Relaxed structures: Be2SSe

Biaxial strain was applied to Be2SSe in the (100) plane. Positive strain is tensile. Indices refer to the conventional cell of the ordered crystal (P-4m2). On the cubic axes of the simpler crystal in which S and Se aren't told apart, (100) is of the type {110}. The atoms and the rest of the lattice relaxed, so that the only stress is the imposed one.

Be2SSe (P-4m2), relaxed in vdW-DF3-opt2 (Quantum ESPRESSO):
{"group": "P-4m2", "cell": {"a": 3.541, "c": 5.004}, "sites": [["Be", "2g", 0, 0.5, 0.264], ["S", "1c", 0.5, 0.5, 0.5], ["Se", "1a", 0, 0, 0]]}

Be2SSe (P-4m2), relaxed in SCAN (GPAW):
{"group": "P-4m2", "cell": {"a": 3.545, "c": 5.01}, "sites": [["Be", "2g", 0, 0.5, 0.2635], ["S", "1c", 0.5, 0.5, 0.5], ["Se", "1a", 0, 0, 0]]}

Be2SSe (P-4m2), -1% biaxial strain in the (100) plane, relaxed in r2SCAN (VASP):
{"group": "Pmm2", "cell": {"a": 3.515, "b": 3.568, "c": 4.967}, "sites": [["Be", "1b", 0, 0.5, 0.2628], ["Be", "1c", 0.5, 0, 0.7356], ["S", "1d", 0.5, 0.5, 0.5008], ["Se", "1a", 0, 0, 0.0008]]}

Be2SSe (P-4m2), -1% biaxial strain in the (100) plane, relaxed in PBEsol (GPAW):
{"group": "Pmm2", "cell": {"a": 3.498, "b": 3.552, "c": 4.943}, "sites": [["Be", "1b", 0, 0.5, 0.2631], ["Be", "1c", 0.5, 0, 0.7349], ["S", "1d", 0.5, 0.5, 0.501], ["Se", "1a", 0, 0, 0.001]]}

Be2SSe (P-4m2), -1% biaxial strain in the (100) plane, relaxed in vdW-DF3-opt2 (Quantum ESPRESSO):
{"group": "Pmm2", "cell": {"a": 3.505, "b": 3.558, "c": 4.954}, "sites": [["Be", "1b", 0, 0.5, 0.2633], ["Be", "1c", 0.5, 0, 0.7349], ["S", "1d", 0.5, 0.5, 0.5009], ["Se", "1a", 0, 0, 0.0009]]}

Be2SSe (P-4m2), -1% biaxial strain in the (100) plane, relaxed in SCAN (GPAW):
{"group": "Pmm2", "cell": {"a": 3.51, "b": 3.563, "c": 4.96}, "sites": [["Be", "1b", 0, 0.5, 0.2629], ["Be", "1c", 0.5, 0, 0.7355], ["S", "1d", 0.5, 0.5, 0.5008], ["Se", "1a", 0, 0, 0.0008]]}

Be2SSe (P-4m2), +1% biaxial strain in the (100) plane, relaxed in r2SCAN (VASP):
{"group": "Pmm2", "cell": {"a": 3.535, "b": 3.586, "c": 5.068}, "sites": [["Be", "1b", 0, 0.5, 0.2626], ["Be", "1c", 0.5, 0, 0.7361], ["S", "1d", 0.5, 0.5, 0.5006], ["Se", "1a", 0, 0, 0.0007]]}

Be2SSe (P-4m2), +1% biaxial strain in the (100) plane, relaxed in PBEsol (GPAW):
{"group": "Pmm2", "cell": {"a": 3.516, "b": 3.569, "c": 5.043}, "sites": [["Be", "1b", 0, 0.5, 0.2629], ["Be", "1c", 0.5, 0, 0.7355], ["S", "1d", 0.5, 0.5, 0.5008], ["Se", "1a", 0, 0, 0.0009]]}

Be2SSe (P-4m2), +1% biaxial strain in the (100) plane, relaxed in vdW-DF3-opt2 (Quantum ESPRESSO):
{"group": "Pmm2", "cell": {"a": 3.525, "b": 3.576, "c": 5.054}, "sites": [["Be", "1b", 0, 0.5, 0.2631], ["Be", "1c", 0.5, 0, 0.7355], ["S", "1d", 0.5, 0.5, 0.5007], ["Se", "1a", 0, 0, 0.0008]]}

Be2SSe (P-4m2), +1% biaxial strain in the (100) plane, relaxed in SCAN (GPAW):
{"group": "Pmm2", "cell": {"a": 3.53, "b": 3.581, "c": 5.06}, "sites": [["Be", "1b", 0, 0.5, 0.2627], ["Be", "1c", 0.5, 0, 0.736], ["S", "1d", 0.5, 0.5, 0.5007], ["Se", "1a", 0, 0, 0.0007]]}

Be2SSe (P-4m2), +2% biaxial strain in the (100) plane, relaxed in r2SCAN (VASP):
{"group": "Pmm2", "cell": {"a": 3.521, "b": 3.622, "c": 5.118}, "sites": [["Be", "1b", 0, 0.5, 0.2619], ["Be", "1c", 0.5, 0, 0.7358], ["S", "1d", 0.5, 0.5, 0.501], ["Se", "1a", 0, 0, 0.0012]]}

Be2SSe (P-4m2), +2% biaxial strain in the (100) plane, relaxed in PBEsol (GPAW):
{"group": "Pmm2", "cell": {"a": 3.501, "b": 3.604, "c": 5.093}, "sites": [["Be", "1b", 0, 0.5, 0.262], ["Be", "1c", 0.5, 0, 0.735], ["S", "1d", 0.5, 0.5, 0.5014], ["Se", "1a", 0, 0, 0.0016]]}

Be2SSe (P-4m2), +2% biaxial strain in the (100) plane, relaxed in vdW-DF3-opt2 (Quantum ESPRESSO):
{"group": "Pmm2", "cell": {"a": 3.51, "b": 3.611, "c": 5.104}, "sites": [["Be", "1b", 0, 0.5, 0.2623], ["Be", "1c", 0.5, 0, 0.735], ["S", "1d", 0.5, 0.5, 0.5012], ["Se", "1a", 0, 0, 0.0014]]}

Be2SSe (P-4m2), +2% biaxial strain in the (100) plane, relaxed in SCAN (GPAW):
{"group": "Pmm2", "cell": {"a": 3.515, "b": 3.616, "c": 5.11}, "sites": [["Be", "1b", 0, 0.5, 0.262], ["Be", "1c", 0.5, 0, 0.7357], ["S", "1d", 0.5, 0.5, 0.5011], ["Se", "1a", 0, 0, 0.0012]]}

Be2SSe (P-4m2), +2% biaxial strain in the (100) plane, other dimensions held, relaxed in r2SCAN (VASP):
{"group": "Pmm2", "cell": {"a": 3.551, "b": 3.622, "c": 5.118}, "sites": [["Be", "1b", 0, 0.5, 0.2623], ["Be", "1c", 0.5, 0, 0.7362], ["S", "1d", 0.5, 0.5, 0.5007], ["Se", "1a", 0, 0, 0.0008]]}

Be2SSe (P-4m2), +2% biaxial strain in the (100) plane, other dimensions held, relaxed in PBEsol (GPAW):
{"group": "Pmm2", "cell": {"a": 3.533, "b": 3.604, "c": 5.093}, "sites": [["Be", "1b", 0, 0.5, 0.2625], ["Be", "1c", 0.5, 0, 0.7355], ["S", "1d", 0.5, 0.5, 0.5009], ["Se", "1a", 0, 0, 0.001]]}

Be2SSe (P-4m2), +2% biaxial strain in the (100) plane, other dimensions held, relaxed in vdW-DF3-opt2 (Quantum ESPRESSO):
{"group": "Pmm2", "cell": {"a": 3.541, "b": 3.611, "c": 5.104}, "sites": [["Be", "1b", 0, 0.5, 0.2627], ["Be", "1c", 0.5, 0, 0.7355], ["S", "1d", 0.5, 0.5, 0.5008], ["Se", "1a", 0, 0, 0.001]]}

Be2SSe (P-4m2), +2% biaxial strain in the (100) plane, other dimensions held, relaxed in SCAN (GPAW):
{"group": "Pmm2", "cell": {"a": 3.545, "b": 3.616, "c": 5.11}, "sites": [["Be", "1b", 0, 0.5, 0.2623], ["Be", "1c", 0.5, 0, 0.7361], ["S", "1d", 0.5, 0.5, 0.5007], ["Se", "1a", 0, 0, 0.0008]]}
